Relaxed structures: P63/mmc Pt2B(10-10) on P4/nmm AgLaOS(001)

4 cells of Pt2B(10-10) on 7 of AgLaOS(001), with [1-210] along [110]; the film is strained by −2.0% and −2.9% in the plane and +4.0% along its normal. The learned potential PET-MAD placed the film on the substrate, for up to three pairs of terminations. DFT then relaxed up to 6 Å on each side of the interface, with the rest of the substrate held and the rest of the film rigid, and the same atoms of each slab alone.

The interface (28 Ag, 40 B, 28 La, 28 O, 80 Pt and 28 S atoms), relaxed in r2SCAN+rVV10:
232
Lattice="4.0521 4.0521 0 -16.2085 12.1564 0 0 0 44.8" pbc="T T F"
Ag -4.05 4.048 7.218
Ag 0.002 4.048 7.218
Ag -8.102 8.1 7.218
Ag -4.05 8.1 7.218
Ag -12.154 12.152 7.218
Ag -8.102 12.152 7.218
Ag -12.154 16.204 7.218
S -0.01 2.021 8.421
S -4.062 6.073 8.421
S -0.01 6.073 8.421
S -12.166 10.125 8.421
S -8.114 10.125 8.421
S -4.062 10.125 8.421
S -12.166 14.177 8.421
La -2.028 4.052 10.07
La 2.024 4.052 10.07
La -10.132 8.104 10.07
La -6.08 8.104 10.07
La -2.028 8.104 10.07
La -14.184 12.156 10.07
La -10.132 12.156 10.07
O -2.027 2.026 11.287
O 2.026 2.026 11.287
O -4.053 4.051 11.261
O -0.001 4.051 11.261
O 4.051 4.051 11.261
O -6.079 6.078 11.287
O -2.027 6.078 11.287
O -8.105 8.103 11.261
O -4.053 8.103 11.261
O -10.131 10.13 11.287
O -6.079 10.13 11.287
O -12.158 12.155 11.261
O -8.105 12.155 11.261
O -10.131 14.182 11.287
La 0 2.026 12.516
La -8.104 6.078 12.516
La -4.052 6.078 12.516
La 0 6.078 12.516
La -12.156 10.13 12.516
La -8.104 10.13 12.516
La -12.156 14.182 12.516
S -2.026 4.052 14.051
S 2.026 4.052 14.051
S -10.13 8.104 14.051
S -6.078 8.104 14.051
S -2.026 8.104 14.051
S -14.182 12.156 14.051
S -10.13 12.156 14.051
Ag 0 0 15.789
Ag -2.026 2.026 15.789
Ag 2.026 2.026 15.789
Ag -4.052 4.052 15.789
Ag 0 4.052 15.789
Ag -6.078 6.078 15.789
Ag -2.026 6.078 15.789
Ag -8.104 8.104 15.789
Ag -4.052 8.104 15.789
Ag -10.13 10.13 15.789
Ag -6.078 10.13 15.789
Ag -12.156 12.156 15.789
Ag -8.104 12.156 15.789
Ag -10.13 14.182 15.789
S 0 2.026 17.527
S -8.104 6.078 17.527
S -4.052 6.078 17.527
S 0 6.078 17.527
S -12.156 10.13 17.527
S -8.104 10.13 17.527
S -12.156 14.182 17.527
La -2.026 4.052 19.063
La 2.026 4.052 19.063
La -10.13 8.104 19.063
La -6.078 8.104 19.063
La -2.026 8.104 19.063
La -14.182 12.156 19.063
La -10.13 12.156 19.063
O -2.017 2.021 20.31
O -4.036 4.059 20.28
O 0.021 4.055 20.301
O -6.07 6.081 20.291
O -2.016 6.083 20.301
O -8.108 8.11 20.259
O -4.044 8.107 20.26
O -10.141 10.133 20.305
O -6.082 10.136 20.273
O -12.176 12.147 20.296
O -8.115 12.158 20.27
O -14.181 14.174 20.31
O -10.134 14.186 20.315
O -12.156 16.204 20.305
La 0.018 2.014 21.537
La -8.118 6.094 21.526
La -4.07 6.116 21.52
La -0.001 6.107 21.501
La -12.146 10.096 21.538
La -8.097 10.123 21.533
La -12.146 14.149 21.535
S -10.142 8.058 23.029
S -6.068 8.19 22.979
S -1.975 4.047 23.055
S 2.151 3.961 23.121
S -2.013 8.224 23.073
S -10.174 12.131 23.075
S -14.18 12.156 23.229
Ag -1.974 6.215 24.404
Ag -6.203 6.244 24.499
Ag -10.108 10.052 24.515
Ag -6.108 10.132 24.549
Ag -2.026 2.057 24.649
Ag 0.069 4.045 24.65
Ag -10.326 14.034 24.561
Pt -15.154 13.157 25.123
Pt -13.102 15.17 25.132
B -1.506 7.118 26.415
B -10.828 12.894 26.38
Pt -10.218 8.102 26.53
B -3.499 5.075 26.617
Pt -6.061 8.091 26.552
Pt -8.198 10.12 26.59
Pt -4.025 10.071 26.594
B -12.883 10.906 26.601
B -0.301 0.311 26.657
B 1.753 2.328 26.654
Pt -3.578 3.039 26.727
Pt -1.503 5.038 26.787
Pt -5.529 5.089 26.936
Pt -3.518 7.135 26.928
B -8.14 8.06 26.949
Pt -0.394 2.442 26.96
Pt 1.587 4.512 26.971
Pt -12.845 12.932 26.983
B -6.129 10.134 27.093
Pt -10.895 10.968 27.072
Pt -8.877 12.98 27.083
Pt -10.874 14.952 27.08
Pt 1.741 2.346 28.849
Pt -0.307 0.316 28.863
B -4.929 4.822 28.939
B -2.91 6.875 28.927
B -11.946 11.976 28.87
B -9.904 13.965 28.887
Pt -7.459 7.447 28.963
Pt -9.447 9.376 28.96
Pt -5.433 9.446 28.991
Pt -7.388 11.401 28.965
Pt -2.27 2.341 29.06
Pt -0.242 4.353 29.091
Pt -13.915 11.913 29.741
B -0.257 2.314 29.803
B 1.776 4.351 29.808
Pt -2.965 4.915 29.79
Pt -4.855 6.795 29.786
Pt -0.947 6.94 29.821
B -9.459 7.416 29.834
Pt -2.834 8.826 29.781
B -7.458 9.421 29.834
Pt -12.035 10.024 29.849
Pt -10.01 12.039 29.817
Pt -11.885 13.931 29.803
Pt 0.627 1.372 31.521
Pt -1.274 3.31 31.519
Pt 2.653 3.398 31.521
Pt 0.752 5.336 31.519
B -3.871 5.888 31.538
Pt -8.49 6.438 31.521
B -1.845 7.914 31.538
Pt -10.392 8.375 31.519
Pt -6.464 8.463 31.521
Pt -8.365 10.401 31.519
B -12.988 10.954 31.538
B -10.962 12.98 31.538
B -1.335 1.331 32.452
B 0.691 3.357 32.452
Pt -3.935 3.902 32.47
Pt -5.836 5.84 32.468
Pt -1.909 5.928 32.47
Pt -3.81 7.866 32.468
B -8.427 8.422 32.452
B -6.4 10.448 32.452
Pt -11.026 10.993 32.47
Pt -12.928 12.931 32.468
Pt -9 13.019 32.47
Pt -10.901 14.957 32.468
Pt -0.387 0.373 34.16
Pt -2.286 2.284 34.158
Pt 1.639 2.399 34.16
Pt -0.26 4.31 34.158
B -4.881 4.876 34.175
B -2.854 6.902 34.175
Pt -7.478 7.464 34.16
Pt -9.377 9.375 34.158
Pt -5.452 9.49 34.16
Pt -7.351 11.401 34.158
B -11.972 11.968 34.175
B -9.946 13.994 34.175
B -0.321 2.339 35.098
B 1.705 4.365 35.098
Pt -2.912 4.925 35.061
Pt -4.828 6.851 35.061
Pt -0.886 6.951 35.061
B -9.438 7.404 35.098
Pt -2.802 8.877 35.061
B -7.412 9.43 35.098
Pt -12.029 9.99 35.061
Pt -13.945 11.916 35.061
Pt -10.003 12.017 35.061
Pt -11.919 13.942 35.061
Pt 0.647 1.371 36.901
Pt -1.292 3.318 36.89
Pt 2.674 3.397 36.901
Pt 0.734 5.344 36.89
B -3.865 5.894 36.924
Pt -8.47 6.436 36.901
B -1.839 7.92 36.924
Pt -10.41 8.383 36.89
Pt -6.444 8.462 36.901
Pt -8.384 10.409 36.89
B -12.982 10.959 36.924
B -10.956 12.985 36.924
B -1.336 1.331 37.37
B 0.69 3.357 37.37
B -8.427 8.422 37.37
B -6.401 10.448 37.37
Pt -3.901 3.901 37.588
Pt -5.859 5.86 37.587
Pt -1.875 5.927 37.588
Pt -3.833 7.886 37.587
Pt -10.992 10.992 37.588
Pt -12.95 12.951 37.587
Pt -8.966 13.018 37.588
Pt -10.924 14.977 37.587

The strained slab of P63/mmc Pt2B(10-10) alone (40 B and 80 Pt atoms), relaxed in r2SCAN+rVV10:
120
Lattice="4.0521 4.0521 0 -16.2085 12.1564 0 0 0 25.6" pbc="T T F"
Pt 0.759 1.273 7.153
Pt 2.785 3.299 7.153
Pt -8.358 6.339 7.154
Pt -6.332 8.365 7.154
Pt -1.224 3.25 7.42
Pt 0.802 5.276 7.42
Pt -10.341 8.316 7.419
Pt -8.315 10.342 7.419
B -3.8 5.827 7.467
B -1.774 7.854 7.468
B -12.917 10.892 7.467
B -10.891 12.919 7.468
B -1.199 1.202 7.896
B 0.827 3.228 7.895
B -8.29 8.294 7.897
B -6.264 10.32 7.897
Pt -3.865 3.867 8.045
Pt -5.782 5.782 7.963
Pt -1.839 5.893 8.044
Pt -3.756 7.808 7.964
Pt -10.956 10.958 8.046
Pt -12.873 12.873 7.961
Pt -8.93 12.984 8.044
Pt -10.847 14.9 7.965
Pt -0.36 0.358 9.719
Pt 1.666 2.384 9.719
Pt -7.451 7.449 9.72
Pt -5.425 9.476 9.72
B -4.869 4.87 9.818
B -2.843 6.896 9.818
B -11.961 11.961 9.818
B -9.934 13.987 9.818
Pt -2.279 2.289 9.887
Pt -0.253 4.315 9.887
Pt -9.37 9.38 9.886
Pt -7.344 11.406 9.886
B -0.269 2.298 10.709
B 1.757 4.324 10.709
Pt -2.912 4.931 10.738
Pt -4.811 6.844 10.723
Pt -0.886 6.957 10.738
B -9.386 7.364 10.709
Pt -2.785 8.87 10.723
B -7.36 9.39 10.709
Pt -12.029 9.996 10.738
Pt -13.928 11.91 10.723
Pt -10.003 12.022 10.738
Pt -11.902 13.936 10.723
Pt 0.647 1.364 12.418
Pt -1.255 3.302 12.416
Pt 2.673 3.391 12.418
Pt 0.771 5.328 12.416
B -3.851 5.881 12.435
Pt -8.471 6.43 12.418
B -1.825 7.907 12.435
Pt -10.372 8.367 12.416
Pt -6.445 8.456 12.418
Pt -8.346 10.393 12.416
B -12.969 10.946 12.435
B -10.943 12.972 12.435
B -1.316 1.323 13.349
B 0.71 3.349 13.349
B -8.407 8.415 13.349
B -6.381 10.441 13.349
Pt -3.915 3.894 13.367
Pt -5.817 5.832 13.365
Pt -1.889 5.92 13.367
Pt -3.791 7.858 13.365
Pt -11.007 10.985 13.367
Pt -12.908 12.923 13.365
Pt -8.981 13.011 13.367
Pt -10.882 14.949 13.365
Pt -0.367 0.365 15.057
Pt -2.267 2.276 15.055
Pt 1.659 2.391 15.057
Pt -0.241 4.302 15.055
B -4.861 4.869 15.072
B -2.835 6.894 15.072
Pt -7.459 7.456 15.057
Pt -9.358 9.367 15.055
Pt -5.433 9.482 15.057
Pt -7.332 11.393 15.055
B -11.952 11.96 15.072
B -9.926 13.986 15.072
B -0.301 2.331 15.995
B 1.725 4.357 15.995
Pt -2.892 4.917 15.957
Pt -4.808 6.843 15.958
Pt -0.866 6.943 15.957
B -9.419 7.396 15.995
Pt -2.782 8.869 15.958
B -7.393 9.422 15.995
Pt -12.01 9.982 15.957
Pt -13.926 11.908 15.958
Pt -9.984 12.009 15.957
Pt -11.899 13.934 15.958
Pt 0.667 1.363 17.797
Pt -1.273 3.31 17.787
Pt 2.693 3.389 17.797
Pt 0.753 5.336 17.787
B -3.846 5.886 17.821
Pt -8.451 6.428 17.797
B -1.82 7.912 17.821
Pt -10.39 8.375 17.787
Pt -6.424 8.454 17.797
Pt -8.364 10.401 17.787
B -12.963 10.951 17.821
B -10.937 12.977 17.821
B -1.316 1.323 18.266
B 0.71 3.349 18.266
B -8.408 8.414 18.266
B -6.382 10.44 18.266
Pt -3.881 3.893 18.484
Pt -5.839 5.852 18.484
Pt -1.855 5.919 18.484
Pt -3.813 7.878 18.484
Pt -10.973 10.984 18.484
Pt -12.931 12.943 18.484
Pt -8.947 13.01 18.484
Pt -10.904 14.969 18.484
